Relaxed structures: amorphous Ti58Ca24Si12W6

A learned potential made each cell by melting and quenching, and DFT then relaxed it at 0 K.

A cell of the glass, with its volume free (24 Ca, 12 Si, 58 Ti and 6 W atoms), relaxed in r2SCAN:
100
Lattice="12.9811 0 0 0 12.9811 0 0 0 12.9811" pbc="T T T"
Ti 7.848 1.299 0.045
Ti 3.044 2.259 0.052
Ti 3.921 12.165 0.127
W 6.861 8.375 0.619
Ti 11.043 10.628 0.71
Ti 5.773 3.188 0.837
Ti 9.374 3.785 0.767
Ti 2.916 4.63 0.9
Ti 0.546 5.836 0.903
Ti 3.855 9.379 0.939
Ti 6.308 10.974 1.184
Ti 5.451 0.674 1.386
W 1.115 8.839 1.525
Ti 5.242 6.05 1.602
Ti 9.061 6.549 1.581
Ti 8.874 12.175 1.571
Ti 0.591 3.171 1.811
W 8.895 9.431 1.841
Ti 11.456 5.189 2.034
Ti 11.458 8.121 2.008
Si 7.399 4.655 2.271
Ca 11.099 1.385 2.351
Ti 2.786 6.953 2.498
W 5.373 8.729 2.8
Ca 1.283 11.806 2.783
Ti 4.369 11.395 2.881
Ca 3.233 1.985 3.157
Si 0.358 6.97 3.275
Ti 7.144 7.065 3.289
Si 2.915 9.33 3.432
Ca 7.789 1.828 3.458
Ti 1.305 4.669 3.816
Ca 10.7 10.914 3.849
Si 9.587 7.884 3.909
Si 11.853 3.721 4.097
Ti 9.271 5.033 4.087
Si 5.375 0.256 4.344
Ca 7.274 10.806 4.417
Ca 5.471 4.289 4.605
Ti 11.503 6.26 4.909
Ca 0.484 9.366 4.991
Ca 0.413 1.415 5.299
Ca 4 7.245 5.395
Ti 10.406 2.668 5.864
Ti 1.071 6.355 5.884
Ca 3.857 10.899 5.913
Si 8.132 3.567 6.028
Ca 7.379 7.756 6.096
Ti 2.286 3.978 6.428
W 12.602 4.279 6.561
Ca 7.341 0.693 6.798
Ca 3.972 1.53 6.787
Ca 10.505 8.668 6.899
Ca 10.672 12.406 6.981
Ti 9.914 5.208 7.444
Ti 7.036 4.996 7.702
Si 12.211 6.421 7.887
Ti 11.483 2.258 8.017
Ti 4.245 5.218 8.134
Ti 0.959 2.575 8.422
Ca 1.198 8.592 8.404
Ca 1.045 12.378 8.398
Ti 8.78 2.92 8.62
Ti 1.54 5.324 8.589
Si 8.335 7.144 8.68
Ca 5.065 8.415 8.765
Ca 8.076 10.458 8.998
Ti 5.709 2.993 9.089
Ca 4.622 12.251 9.501
W 3.195 3.216 9.565
Si 10.075 0.576 9.673
Ti 11.735 4.373 9.707
Ti 10.701 7.32 9.828
Ti 6.294 5.818 10.009
Ti 7.614 0.763 10.318
Ti 9.056 5.263 10.306
Ti 2.985 6.252 10.425
Ca 11.349 10.775 10.413
Ti 12.414 1.581 10.515
Si 2.194 1.179 10.687
Ti 0.242 6.469 10.716
Ti 7.229 3.29 11.065
Ti 7.808 7.904 11.131
Ti 9.881 2.728 11.183
Ti 1.447 4.033 11.314
Ca 2.193 9.971 11.343
Ti 4.955 1.568 11.515
Ti 4.625 4.344 11.642
Ti 5.696 9.905 11.712
Ti 5.044 7.187 12.107
Si 6.284 12.427 12.082
Ti 10.888 5.842 12.313
Ti 8.409 10.873 12.334
Ti 10.219 0.333 12.357
Ti 12.597 8.325 12.45
Ti 9.934 8.457 12.53
Ti 12.049 3.445 12.607
Ti 7.323 5.51 12.685
Ti 2.344 7.172 12.763
Ca 0.548 0.027 12.869

A cell of the glass, with its volume free (24 Ca, 12 Si, 58 Ti and 6 W atoms), relaxed in r2SCAN:
100
Lattice="12.9658 0 0 0 12.9658 0 0 0 12.9658" pbc="T T T"
Ti 6.15 12.221 0.085
Si 12.063 12.867 0.335
Si 3.543 11.342 0.882
W 12.779 8.622 0.994
Ca 6.58 3.114 1.146
Ti 7.773 10.246 1.153
Ca 10.153 2.044 1.365
Ti 0.925 11.079 1.35
Ca 8.262 6.784 1.614
Ca 4.555 6.433 1.672
Ca 11.511 5.367 2.048
Ti 10.363 9.216 2.161
Ca 4.373 0.955 2.349
Ti 7.678 12.926 2.425
Ti 1.486 7.737 2.519
Ti 3.629 9.318 2.508
W 5.62 11.156 2.5
Ti 10.51 12.027 2.476
Ca 0.377 0.75 3.096
Ca 1.782 4.244 3.113
Ti 6.311 8.806 3.233
Ti 0.01 10.143 3.485
Ti 2.538 11.397 3.625
Ti 11.941 7.83 3.731
Ti 8.302 10.647 3.713
Ca 8.516 4.109 4.066
Si 6.791 6.496 4.429
Ti 9.078 7.893 4.479
Ti 10.538 10.353 4.632
Ti 4.359 7.439 4.713
Ca 5.104 3.897 4.809
Ti 2.031 8.827 5
Ti 9.215 0.001 5.054
Ti 6.409 12.022 5.109
Si 6.98 1.544 5.199
Ca 11.344 2.538 5.231
Ti 4.464 10.14 5.16
Ti 12.322 12.008 5.686
Ca 3.549 0.756 5.769
Ti 6.673 8.582 5.973
Ti 12.282 9.314 6.202
Ca 11.544 5.975 6.367
Ti 2.007 10.991 6.381
Ti 8.324 10.696 6.458
W 8.263 6.035 6.637
Ca 2.216 5.864 6.669
W 5.595 6.136 6.775
Ti 8.466 2.86 6.935
Ti 9.685 8.346 7.043
Ti 7.667 0.001 7.51
Ti 3.974 8.453 7.464
Ti 5.748 1.952 7.626
Si 1.372 8.717 7.579
Ca 0.647 1.269 7.653
Ti 10.614 11.094 7.781
Ti 5.926 10.606 7.873
Ti 10.232 0.775 8.104
Si 4.501 4.08 8.069
Ti 0.16 11.184 8.29
Ti 6.596 7.804 8.545
Ti 3.631 11.99 8.485
Ti 7.094 4.847 8.648
Ti 12.128 8.244 8.811
Ca 10.691 3.823 8.852
Ti 9.353 6.794 9.028
Ti 8.514 9.586 9.126
W 7.972 1.999 9.241
W 4.464 6.299 9.323
Ca 1.872 4.107 9.481
Ti 3.559 1.512 9.712
Si 12.598 5.893 9.659
Ti 2.05 7.385 9.729
Ti 5.846 0.254 9.797
Ti 1.939 10.035 9.798
Ti 8.829 12.101 10.041
Si 1.651 12.714 9.994
Ti 4.442 9.058 10.102
Ti 5.791 3.094 10.193
Ti 10.976 10.154 10.275
Ti 11.923 12.777 10.424
Si 9.925 1.374 10.833
Ti 6.473 10.753 10.771
Ti 3.792 11.728 11.24
Si 0.106 8.822 11.297
Ca 6.757 6.927 11.454
Ca 8.765 4.139 11.64
Ti 7.514 1.226 11.744
Si 3.803 7.112 11.702
Ca 12.39 2.879 11.765
Ca 10.754 7.169 11.842
Ti 8.706 9.67 11.784
Ti 0.655 11.283 11.899
Si 4.871 1.329 11.965
Ca 3.847 4.139 12.28
Ca 1.055 6.067 12.553
Ti 2.391 9.114 12.599
Ca 2.004 1.052 12.81
Ti 9.319 12.374 12.843
Ti 11.252 10.362 12.892
Ti 5.206 9.513 12.952

A cell of the glass, with its volume free (24 Ca, 12 Si, 58 Ti and 6 W atoms), relaxed in r2SCAN:
100
Lattice="13.0582 0 0 0 13.0582 0 0 0 13.0582" pbc="T T T"
Ca 2.721 0.127 0.136
Si 9.962 6.46 0.147
Ca 7.301 5.293 0.217
Ca 5.402 10.756 0.519
Ca 4.738 7.249 0.906
Ti 11.725 11.103 0.944
Ca 12.762 1.389 1.19
Ca 9.206 2.522 1.283
Ti 10.248 8.724 1.443
Ca 11.81 4.834 1.68
Si 7.598 8.531 1.72
Ca 3.141 3.607 1.787
Si 12.818 9.179 2.126
Ti 8.76 10.881 2.122
Ca 1.308 6.717 2.211
Ti 6.92 12.806 2.407
Si 4.495 0.77 2.487
Ti 0.884 11.504 2.597
Ti 9.075 6.396 2.68
Si 3.613 9.393 2.65
Ti 6.298 2.563 2.912
Ti 10.432 12.938 2.901
W 11.09 10.566 3.546
Ti 5.639 4.883 3.588
Ti 6.278 10.157 3.568
Ti 6.531 7.349 3.7
Ti 2.202 0.92 3.818
Ti 3.802 6.988 3.79
Ti 3.93 11.648 3.84
W 8.325 4.116 3.894
Ti 8.401 1.345 4.072
Ti 11.562 7.974 4.061
Ti 8.901 8.685 4.072
Ti 10.916 2.236 4.246
Ti 1.458 9.158 4.238
Ti 12.784 0.284 4.41
Ti 0.296 3.397 4.398
Ti 10.78 4.945 4.501
W 5.932 0.269 4.763
Ti 4.214 2.342 4.85
Ti 8.285 11.546 4.782
Si 1.662 11.726 4.963
Ti 2.878 4.698 5.08
Ti 0.43 5.978 5.063
W 4.382 9.207 5.224
Ti 8.088 6.008 5.695
Ti 12.592 10.735 5.729
Ti 6.628 3.38 5.822
Ti 10.572 12.895 5.833
Ti 5.133 6.237 5.93
Ti 7.02 8.806 6.043
W 10.56 6.898 6.217
Ti 2.544 7.382 6.196
Ti 9.394 3.277 6.313
Ti 1.871 2.253 6.44
Ti 10.229 9.581 6.41
Ti 3.381 12.917 6.408
Si 12.278 1.822 6.467
Ti 12.929 8.076 6.523
Ti 5.772 11.27 6.529
Ti 7.97 0.678 6.556
Ti 11.972 4.395 6.831
Ti 2.321 10.117 6.799
Ti 5.515 1.258 7.194
Ti 0.609 12.726 7.193
Ti 4.215 3.681 7.403
Ti 1.639 4.993 7.473
Ti 8.631 11.471 7.621
Ti 4.808 8.431 7.719
Si 11.31 11.566 7.934
Ti 6.521 5.874 8.106
Ti 9.7 5.565 8.285
W 3.814 6.081 8.319
Ti 8.442 7.936 8.392
Si 11 8.111 8.419
Ti 0.12 9.877 8.437
Ti 12.68 6.29 8.744
Si 6.799 9.89 8.672
Ca 10.312 1.115 8.849
Ti 2.073 7.84 9.036
Ca 7.414 3.091 9.238
Ca 0.287 2.818 9.345
Ca 3.188 1.136 9.414
Ti 9.927 10.097 9.538
Ca 3.413 10.775 9.701
Ca 6.576 12.524 9.847
Si 7.991 6.088 10.264
Ti 12.653 8.551 10.447
Ca 5.297 7.723 10.553
Ti 10.28 7.39 10.745
Ca 4.442 4.272 10.811
Ca 12.818 12.016 10.835
Ca 10.514 4.281 11.188
Ca 1.3 5.809 11.514
Ca 7.962 9.022 11.859
Si 10.833 9.805 11.938
Ca 9.339 12.543 12.355
Ca 5.963 1.547 12.836
Ti 12.13 7.819 12.937
Ca 1.854 9.517 13.022

A cell of the glass, with its volume free (24 Ca, 12 Si, 58 Ti and 6 W atoms), relaxed in r2SCAN:
100
Lattice="12.9817 0 0 0 12.9817 0 0 0 12.9817" pbc="T T T"
Ti 10.204 3.67 0.18
Ca 10.425 9.471 0.687
Si 8.106 5.193 0.772
Ca 4.853 10.467 0.817
Ti 0.678 3.093 0.855
Ca 1.473 0.058 1.121
Ti 10.367 6.445 1.175
Ti 0.003 7.098 1.583
Ti 2.032 4.794 1.828
Ti 11.784 1.664 1.908
Ca 8.425 2.099 2.046
W 11.928 4.576 2.292
Ca 7.881 11.406 2.253
Ca 5.642 4.555 2.385
Ca 3.154 7.606 2.506
Ca 7.548 7.622 2.457
Ca 0.028 10.34 2.925
Ca 3.942 1.613 3.138
Ti 9.446 4.943 3.312
Si 9.77 9.338 3.548
Si 0.651 5.751 3.692
W 11.248 7.228 3.675
Ti 0.825 3.208 3.905
Ti 10.906 2.588 4.083
Ca 10.49 12.299 4.12
W 3.072 4.961 4.406
Ti 0.291 0.595 4.49
Si 7.395 5.629 4.754
Ca 3.666 10.291 4.797
Ti 0.482 7.933 4.874
Ti 5.148 6.714 5.033
W 11.603 4.967 5.147
Si 2.646 0.013 5.278
Ti 5.496 3.916 5.261
Ca 7.653 1.119 5.421
Ca 7.326 9.304 5.407
Ti 11.347 9.545 5.564
Ti 9.47 6.693 5.806
Si 2.846 7.33 5.825
Ti 9.031 3.893 5.928
Ti 2.909 2.803 5.969
W 0.601 11.491 6.061
Ti 12.303 2.558 6.311
Ti 1.098 5.379 6.264
Ti 4.784 0.447 6.513
Ti 11.665 12.953 7.048
W 3.953 5.313 7.121
Ti 11.87 7.252 7.099
Ti 1.242 9.336 7.092
Si 5.61 11.017 7.215
Ti 1.308 0.976 7.299
Ti 6.653 5.849 7.339
Ti 4.667 8.408 7.345
Ti 5.783 3.011 7.398
Si 9.666 8.703 7.39
Ti 11.001 4.38 7.73
Ti 3.122 11.699 7.747
Ca 8.587 11.424 7.869
Ti 1.078 3.566 8.224
Ti 11.499 10.445 8.163
Ti 9.739 1.776 8.304
Ti 2.019 6.929 8.36
Ti 3.626 1.971 8.559
Ti 7.385 8.247 8.579
Ti 8.25 3.914 8.717
Ti 9.69 6.43 8.798
Ti 12.209 2.002 9.029
Ti 0.677 11.655 8.951
Ca 6.542 0.791 9.336
Ti 2.834 9.271 9.313
Ti 12.89 8.552 9.386
Ti 2.962 4.602 9.469
Ti 12.507 5.797 9.516
Ti 4.736 6.938 9.457
Ti 5.393 9.936 9.623
Ti 5.569 4.031 9.724
Si 7.234 6.004 9.945
Ti 10.064 8.8 9.947
Ti 11.064 12.717 10.006
Ti 1.536 1.403 10.123
Ti 10.665 3.776 10.441
Si 0.594 3.729 10.856
Ti 11.897 10.431 10.97
Ca 3.478 12.137 10.95
Ti 9.511 1.544 11.409
Ca 8.433 11.459 11.402
Si 0.311 12.516 11.424
Ti 7.868 3.798 11.47
Si 4.2 8.707 11.537
Ti 9.498 5.98 11.604
Ca 1.995 6.51 11.714
Ti 11.783 7.556 11.675
Ca 7.309 8.354 11.846
Ti 12.231 1.83 12.071
Ca 3.368 2.939 12.131
Ca 5.328 5.863 12.408
Ti 12.204 5.221 12.565
Ca 1.431 9.688 12.56
Ca 6.171 1.115 12.796
Ti 11.151 12.612 12.96

A cell of the glass, with its volume free (24 Ca, 12 Si, 58 Ti and 6 W atoms), relaxed in r2SCAN:
100
Lattice="13.014 0 0 0 13.014 0 0 0 13.014" pbc="T T T"
Ca 2.778 6.258 0.065
Ti 9.502 10.559 0.155
Ti 12.001 11.797 0.183
Ti 0.831 1.013 0.333
Si 2.663 2.921 0.809
Ti 2.176 11.473 0.859
Ti 11.614 1.766 1.05
Ti 5.759 8.723 1.098
Ti 5.33 0.175 1.234
Ca 9.077 7.623 1.192
Ca 12.47 6.14 1.296
Ti 2.996 8.89 1.442
Ca 6.115 5.084 1.714
Ti 7.232 11.199 1.682
Ti 7.81 0.992 2.056
Ti 0.434 9.522 2.121
Ti 10.108 12.804 2.08
Ti 2.623 0.669 2.359
Ti 0.725 2.656 2.591
Ca 9.634 3.735 2.563
Ti 10.775 10.442 2.647
Ti 12.912 12.415 2.578
Ti 4.506 2.405 2.676
Ti 2.755 4.698 2.704
Ti 4.639 10.46 2.812
Si 1.652 7.09 2.958
Ti 4.357 7.26 3.449
W 2.196 11.139 3.54
Si 11.6 1.486 3.698
Ti 6.058 12.668 3.77
Si 8.583 11.902 3.926
Ti 6.561 2.442 4.052
W 4.711 4.61 4.34
Ca 7.232 9.148 4.272
Ca 11.543 7.731 4.461
Ti 9.08 1.435 4.651
Ti 2.372 8.86 4.672
Ti 12.937 10.575 4.745
W 3.564 0.017 4.817
Ti 0.862 0.576 4.764
Ti 2.768 2.805 4.887
Ca 12.449 4.235 4.973
Ti 2.523 5.812 5.113
Ti 10.91 12.383 5.136
Ca 7.791 5.576 5.182
Ti 4.635 10.617 5.556
Ti 4.31 7.639 6.07
Ti 7.306 12.635 6.132
Ti 4.97 1.443 6.248
W 11.676 1.522 6.398
Ti 2.097 11.074 6.449
Ti 7.355 2.52 6.52
Si 9.808 3.384 6.486
Ca 9.526 9.951 6.723
Si 12.923 12.356 6.751
Ca 1.024 7.487 7.15
Ti 2.169 0.958 7.158
Ca 4.676 4.541 7.304
W 9.211 0.971 7.468
Si 6.361 10.68 7.527
Ca 10.523 6.025 7.835
Ti 12.621 10.028 7.77
Ti 4.242 12.3 7.935
Ca 1.183 3.832 8.091
Ti 3.8 9.589 8.096
Ca 6.789 7.852 8.158
Ti 6.661 0.603 8.52
Si 12.969 1.201 8.593
Ti 11.039 12.441 8.566
Ti 4.345 1.825 8.894
Ti 10.828 2.543 8.867
Ti 1.018 11.806 8.988
Ca 7.654 3.885 9.166
Ti 8.242 11.525 9.294
Ca 3.358 6.809 9.466
Si 1.566 9.276 9.62
Ti 2.06 1.008 10.037
Ti 5.72 10.407 10.03
Ti 8.934 0.959 10.144
Ca 9.579 8.744 10.533
Ti 3.23 11.337 10.456
Ti 12.279 10.464 10.576
Ca 12.79 7.127 10.718
Ti 5.366 0.064 10.823
Ti 12.127 0.699 10.951
Si 10.211 11.963 11.068
Ca 3.992 3.667 11.237
Ca 6.497 6.731 11.498
Si 1.058 12.171 11.614
Ca 0.451 3.556 11.685
Ti 3.981 8.904 11.703
Ca 10.016 4.361 11.828
Ti 7.727 12.336 12.09
Ti 1.295 9.583 12.25
W 7.054 9.828 12.198
Ti 3.335 0.693 12.443
Ca 6.85 2.453 12.402
Ti 9.89 1.032 12.608
Ti 4.838 11.051 12.809
Si 11.733 9.097 12.992

A cell of the glass, with its volume free (24 Ca, 12 Si, 58 Ti and 6 W atoms), relaxed in r2SCAN:
100
Lattice="13.0136 0 0 0 13.0136 0 0 0 13.0136" pbc="T T T"
Ti 0.521 7.016 0.049
Si 2.807 2.689 0.2
Ti 4.565 9.02 0.172
Si 11.886 2.317 0.415
Ti 10.815 5.677 0.424
Ti 7.664 12.432 0.702
Ti 7.328 9.096 1.059
W 8.406 6.001 1.178
Ti 10.344 10.752 1.234
Si 1.312 11.884 1.193
Ca 9.124 2.664 1.387
Ca 5.555 3.816 1.508
Ti 2.115 5.067 1.48
Si 4.371 6.464 1.668
W 12.912 9.612 1.688
Ti 5.529 11.174 1.736
Ti 12.057 0.002 1.791
Ti 0.934 2.429 1.912
Ti 9.773 8.105 1.92
Ti 12.488 4.418 2.194
Ti 2.238 7.759 2.17
Ca 3.419 0.58 2.368
W 12.346 7.044 2.416
Si 9.519 12.901 2.424
Ti 2.866 10.36 2.515
W 4.986 8.765 2.732
Ti 6.798 6.773 2.929
Ti 10.088 5.605 3.21
Ti 7.999 10.607 3.204
Ti 0.364 11.423 3.616
Ca 6.898 0.601 3.686
Ti 11.076 9.668 3.678
Ca 11.196 2.377 4.195
Ti 1.057 6.1 4.173
Ti 0.638 8.786 4.211
Ca 3.165 3.693 4.29
Ti 4.39 6.566 4.321
Ti 4.535 11.232 4.407
Ti 10.868 12.27 4.514
Ca 7.287 4.076 4.668
Ti 8.782 7.746 4.708
Ti 6.117 9.027 4.943
Ti 11.53 7.205 5.015
W 3.206 8.689 4.998
Ca 1.364 0.782 5.204
Ti 9.216 10.297 5.568
Si 6.692 6.699 5.926
Ti 1.992 10.739 5.917
Si 6.836 11.438 5.855
Ti 12.136 10.449 6.007
Si 2.628 6.365 6.201
Ca 8.846 0.764 6.612
Ca 4.647 0.759 6.655
Ca 0.208 4.355 6.814
Ti 0.704 8.116 6.813
Ca 9.581 5.252 6.851
Ti 4.647 10.689 7.018
Ti 4.617 7.774 7.213
Ti 7.484 9.062 7.194
Ca 4.838 4.581 7.369
Ti 10.559 8.63 7.412
Ca 12.346 0.363 7.663
Ti 10.06 11.087 7.892
Si 2.362 12.065 8.052
Ti 2.711 9.472 8.444
Ti 0.117 10.353 8.41
Ti 7.094 11.676 8.758
Ca 6.911 2.096 9.051
Ca 7.343 6.56 9.125
Ca 2.07 6.217 9.175
Ti 5.525 9.552 9.242
Ca 2.25 1.665 9.543
Ti 8.627 9.47 9.62
Ti 4.332 12.026 9.787
Ti 9.737 12.468 9.822
Ca 11.36 6.667 9.907
Ca 10.904 2.472 10.293
Ti 11.18 10.112 10.348
Ti 4.706 7.517 10.536
Ti 1.519 11.484 10.511
Si 12.282 12.84 10.525
Ti 0.781 8.793 10.613
Si 3.44 9.781 10.946
Ca 4.386 4.373 11.193
Ti 7.962 0.175 11.293
Si 6.866 8.706 11.495
Ca 8.165 4.253 11.61
Ti 6.009 11.148 11.697
Ca 0.582 4.144 11.868
Ti 8.846 10.596 12.023
Ca 5.186 1.177 12.173
Ti 9.057 7.626 12.153
Ti 2.959 6.948 12.443
Ti 0.838 0.76 12.541
Ti 12.492 11.225 12.496
Ti 10.422 0.087 12.612
Ti 3.344 11.751 12.603
Ti 11.535 8.533 12.666
W 1.8 9.527 12.945
Ti 6.246 6.701 12.99
